Relaxed structures: Pnma PbCl2(101) on P63/mmc MoTe2(0001)

2 cells of PbCl2(101) on 10 of MoTe2(0001), with [010] along [5-4-10]; the film is strained by +5.0% and −2.8% in the plane and −1.0% along its normal. The learned potential PET-MAD placed the film on the substrate, for up to three pairs of terminations. DFT then relaxed up to 6 Å on each side of the interface, with the rest of the substrate held and the rest of the film rigid, and the same atoms of each slab alone.

The interface (64 Cl, 40 Mo, 32 Pb and 80 Te atoms), relaxed in r2SCAN+rVV10:
216
Lattice="-1.7729 9.2123 0 -10.6375 -6.1415 0 0 0 64" pbc="T T F"
Te -8.87 -5.118 6.995
Te -10.642 -2.047 6.995
Te -7.097 -2.047 6.995
Te -3.551 -2.047 6.995
Te -8.87 1.024 6.995
Te -5.324 1.024 6.995
Te -1.778 1.024 6.995
Te -7.097 4.094 6.995
Te -3.551 4.094 6.995
Te -1.778 7.165 6.995
Mo -10.644 -4.094 8.785
Mo -7.099 -4.094 8.785
Mo -8.871 -1.023 8.785
Mo -5.326 -1.023 8.785
Mo -1.78 -1.023 8.785
Mo -10.644 2.048 8.785
Mo -7.099 2.048 8.785
Mo -3.553 2.048 8.785
Mo -5.326 5.119 8.785
Mo -1.78 5.119 8.785
Te -8.87 -5.118 10.579
Te -10.643 -2.047 10.579
Te -7.098 -2.047 10.579
Te -3.552 -2.047 10.579
Te -8.87 1.024 10.579
Te -5.325 1.024 10.579
Te -1.779 1.024 10.579
Te -7.098 4.094 10.579
Te -3.552 4.094 10.579
Te -1.779 7.165 10.579
Te -10.637 -4.094 14.057
Te -7.092 -4.094 14.057
Te -8.865 -1.024 14.057
Te -5.319 -1.024 14.057
Te -1.773 -1.024 14.057
Te -10.637 2.047 14.057
Te -7.092 2.047 14.057
Te -3.546 2.047 14.057
Te -5.319 5.118 14.057
Te -1.773 5.118 14.057
Mo -8.865 -5.118 15.852
Mo -10.637 -2.047 15.852
Mo -7.092 -2.047 15.852
Mo -3.546 -2.047 15.852
Mo -8.865 1.024 15.852
Mo -5.319 1.024 15.852
Mo -1.773 1.024 15.852
Mo -7.092 4.094 15.852
Mo -3.546 4.094 15.852
Mo -1.773 7.165 15.852
Te -10.637 -4.094 17.648
Te -7.092 -4.094 17.648
Te -8.865 -1.024 17.648
Te -5.319 -1.024 17.648
Te -1.773 -1.024 17.648
Te -10.637 2.047 17.648
Te -7.092 2.047 17.648
Te -3.546 2.047 17.648
Te -5.319 5.118 17.648
Te -1.773 5.118 17.648
Te -8.865 -5.118 21.177
Te -10.637 -2.047 21.177
Te -7.092 -2.047 21.177
Te -3.546 -2.047 21.177
Te -8.865 1.024 21.177
Te -5.319 1.024 21.177
Te -1.773 1.024 21.177
Te -7.092 4.094 21.177
Te -3.546 4.094 21.177
Te -1.773 7.165 21.177
Mo -10.637 -4.094 22.972
Mo -7.092 -4.094 22.972
Mo -8.865 -1.024 22.972
Mo -5.319 -1.024 22.972
Mo -1.773 -1.024 22.972
Mo -10.637 2.047 22.972
Mo -7.092 2.047 22.972
Mo -3.546 2.047 22.972
Mo -5.319 5.118 22.972
Mo -1.773 5.118 22.972
Te -8.865 -5.118 24.767
Te -10.637 -2.047 24.767
Te -7.092 -2.047 24.767
Te -3.546 -2.047 24.767
Te -8.865 1.024 24.767
Te -5.319 1.024 24.767
Te -1.773 1.024 24.767
Te -7.092 4.094 24.767
Te -3.546 4.094 24.767
Te -1.773 7.165 24.767
Te -3.523 8.191 28.242
Te -10.593 -4.064 28.252
Te -8.835 -1 28.272
Te -5.299 -1.017 28.263
Te -10.607 2.068 28.259
Te -7.065 2.069 28.258
Te -3.521 2.061 28.25
Te -8.828 5.135 28.267
Te -5.292 5.131 28.27
Te -1.749 5.124 28.26
Mo -5.298 1.035 30.045
Mo -1.729 1.03 30.02
Mo -1.751 7.177 30.04
Mo -8.832 -5.093 30.054
Mo -10.613 -2.023 30.061
Mo -7.07 -2.037 30.066
Mo -3.52 -2.027 30.06
Mo -8.833 1.055 30.059
Mo -7.063 4.105 30.064
Mo -3.519 4.103 30.06
Te -10.616 -4.079 31.834
Te -8.841 -0.986 31.847
Te -5.301 -1.001 31.847
Te -1.731 -0.999 31.832
Te -3.493 2.028 31.813
Te -10.629 2.067 31.83
Te -7.053 2.061 31.864
Te -8.83 5.126 31.863
Te -5.289 5.14 31.853
Te -1.753 5.139 31.852
Cl -3.565 -1.63 34.845
Cl -4.634 3.029 34.859
Pb -9.54 -5.36 35.333
Cl -8.422 -2.636 35.263
Pb -10.435 -0.725 35.324
Cl -9.242 2.017 35.293
Cl -6.442 0.115 36.226
Cl -1.161 3.018 36.25
Cl -7.343 4.771 36.255
Cl -1.979 7.564 36.268
Pb -3.822 0.864 36.351
Pb -4.699 5.448 36.396
Cl -8.949 -5.054 37.929
Pb -6.753 -2.344 37.923
Cl -9.811 -0.463 37.92
Pb -7.625 2.256 37.927
Cl -4.016 -1.867 38.395
Cl -4.87 2.686 38.395
Cl -1.778 0.649 38.751
Cl -2.657 5.261 38.791
Pb -0.64 3.259 39.112
Pb -1.524 7.873 39.134
Cl -6.665 0.023 39.688
Cl -7.539 4.621 39.684
Cl -8.558 -2.66 40.406
Cl -9.445 1.946 40.406
Pb -3.935 0.25 40.97
Pb -4.822 4.856 40.97
Cl -2.678 2.855 41.258
Cl -3.564 7.461 41.258
Cl -10.305 -5.296 41.834
Cl -11.191 -0.69 41.834
Cl -5.192 -2.274 42.074
Pb -8.422 -0.236 42.067
Cl -6.078 2.333 42.074
Pb -9.309 4.37 42.067
Cl -3.222 0.461 43.702
Pb -0.887 3.035 43.715
Cl -4.109 5.067 43.702
Pb -1.773 7.641 43.715
Cl -8.756 -2.66 43.95
Cl -9.642 1.946 43.95
Cl -6.615 -0.053 44.518
Cl -7.501 4.553 44.518
Pb -4.476 -2.053 44.804
Pb -5.363 2.553 44.804
Cl -10.496 -5.281 45.372
Cl -11.382 -0.675 45.372
Cl -2.66 2.85 46.152
Cl -3.546 7.456 46.152
Pb -8.674 -0.382 46.716
Pb -9.561 4.224 46.716
Cl -6.53 -2.383 47.004
Cl -7.417 2.223 47.004
Cl -4.406 0.214 47.581
Cl -5.292 4.82 47.581
Cl -9.931 -2.905 47.82
Pb -1.637 0.668 47.813
Cl -10.817 1.701 47.82
Pb -2.523 5.274 47.813
Cl -7.961 -0.17 49.448
Cl -8.847 4.436 49.448
Pb -4.739 -2.203 49.462
Pb -5.626 2.403 49.462
Cl -2.857 2.85 49.697
Cl -3.744 7.456 49.697
Cl -10.467 -5.291 50.264
Cl -11.353 -0.685 50.264
Pb -9.215 -2.684 50.551
Pb -10.102 1.922 50.551
Cl -4.597 0.229 51.119
Cl -5.484 4.835 51.119
Cl -6.519 -2.458 51.864
Cl -7.405 2.148 51.864
Pb -1.842 0.435 52.38
Pb -2.729 5.041 52.38
Cl -0.729 3.043 52.756
Cl -1.615 7.649 52.756
Cl -9.178 -0.535 53.256
Cl -10.064 4.071 53.256
Pb -6.464 -0.091 53.631
Cl -4.238 2.608 53.621
Pb -7.35 4.516 53.631
Cl -5.124 7.214 53.621
Cl -1.359 0.68 55.225
Cl -2.245 5.286 55.225
Cl -6.721 -2.572 55.34
Cl -7.607 2.034 55.34
Pb -9.339 -3.324 55.379
Pb -10.225 1.282 55.379
Pb -3.62 2.962 56.151
Pb -4.507 7.568 56.151
Cl -4.743 0.145 56.382
Cl -5.629 4.751 56.382
Cl -9.617 -0.831 56.955
Cl -10.503 3.775 56.955

The strained slab of Pnma PbCl2(101) alone (64 Cl and 32 Pb atoms), relaxed in r2SCAN+rVV10:
96
Lattice="-1.7729 9.2123 0 -10.6375 -6.1415 0 0 0 35.84" pbc="T T F"
Cl -3.541 -1.601 6.728
Cl -4.428 3.005 6.729
Cl -8.41 -2.583 7.303
Cl -9.295 2.025 7.303
Pb -9.531 -5.393 7.527
Pb -10.417 -0.786 7.525
Cl -6.435 0.138 8.342
Pb -3.82 0.9 8.306
Cl -7.322 4.746 8.341
Pb -4.706 5.507 8.306
Cl -1.154 3.034 8.451
Cl -2.04 7.636 8.451
Pb -6.692 -2.344 10.049
Pb -7.577 2.263 10.049
Cl -8.92 -5.04 10.06
Cl -9.805 -0.435 10.057
Cl -3.977 -1.904 10.435
Cl -4.861 2.704 10.435
Cl -1.792 0.664 10.922
Cl -2.68 5.269 10.922
Pb -0.674 3.272 11.297
Pb -1.559 7.877 11.296
Cl -6.638 0.023 11.819
Cl -7.525 4.629 11.819
Cl -8.558 -2.658 12.563
Cl -9.444 1.948 12.563
Pb -3.935 0.252 13.128
Pb -4.821 4.858 13.128
Cl -2.677 2.857 13.415
Cl -3.564 7.463 13.415
Cl -10.304 -5.295 13.992
Cl -11.191 -0.688 13.992
Cl -5.191 -2.272 14.231
Pb -8.421 -0.234 14.225
Cl -6.078 2.334 14.231
Pb -9.308 4.372 14.225
Cl -3.221 0.463 15.86
Pb -0.886 3.036 15.873
Cl -4.108 5.069 15.86
Pb -1.773 7.643 15.873
Cl -8.755 -2.658 16.108
Cl -9.642 1.948 16.108
Cl -6.614 -0.051 16.676
Cl -7.501 4.555 16.676
Pb -4.476 -2.051 16.962
Pb -5.362 2.555 16.962
Cl -10.495 -5.279 17.53
Cl -11.382 -0.673 17.53
Cl -2.659 2.852 18.31
Cl -3.545 7.458 18.31
Pb -8.674 -0.38 18.874
Pb -9.56 4.226 18.874
Cl -6.53 -2.381 19.162
Cl -7.416 2.225 19.162
Cl -4.405 0.216 19.739
Cl -5.292 4.822 19.739
Cl -9.93 -2.903 19.978
Pb -1.636 0.67 19.971
Cl -10.817 1.703 19.978
Pb -2.523 5.276 19.971
Pb -4.739 -2.201 21.62
Cl -7.96 -0.168 21.606
Pb -5.625 2.405 21.62
Cl -8.847 4.438 21.606
Cl -2.856 2.852 21.854
Cl -3.743 7.458 21.854
Cl -10.466 -5.289 22.422
Cl -11.353 -0.683 22.422
Pb -9.215 -2.682 22.709
Pb -10.101 1.924 22.709
Cl -4.596 0.231 23.277
Cl -5.483 4.837 23.277
Cl -6.518 -2.456 24.022
Cl -7.405 2.15 24.022
Pb -1.842 0.437 24.538
Pb -2.728 5.043 24.538
Cl -0.728 3.045 24.914
Cl -1.615 7.651 24.914
Cl -9.177 -0.533 25.414
Cl -10.063 4.073 25.414
Pb -6.463 -0.089 25.789
Cl -4.237 2.61 25.779
Pb -7.35 4.517 25.789
Cl -5.124 7.216 25.779
Cl -1.358 0.682 27.383
Cl -2.245 5.288 27.383
Pb -9.338 -3.322 27.536
Cl -6.72 -2.571 27.497
Pb -10.224 1.284 27.536
Cl -7.606 2.036 27.497
Pb -3.62 2.964 28.309
Pb -4.506 7.57 28.309
Cl -4.742 0.146 28.54
Cl -5.629 4.753 28.54
Cl -9.616 -0.829 29.112
Cl -10.502 3.777 29.112
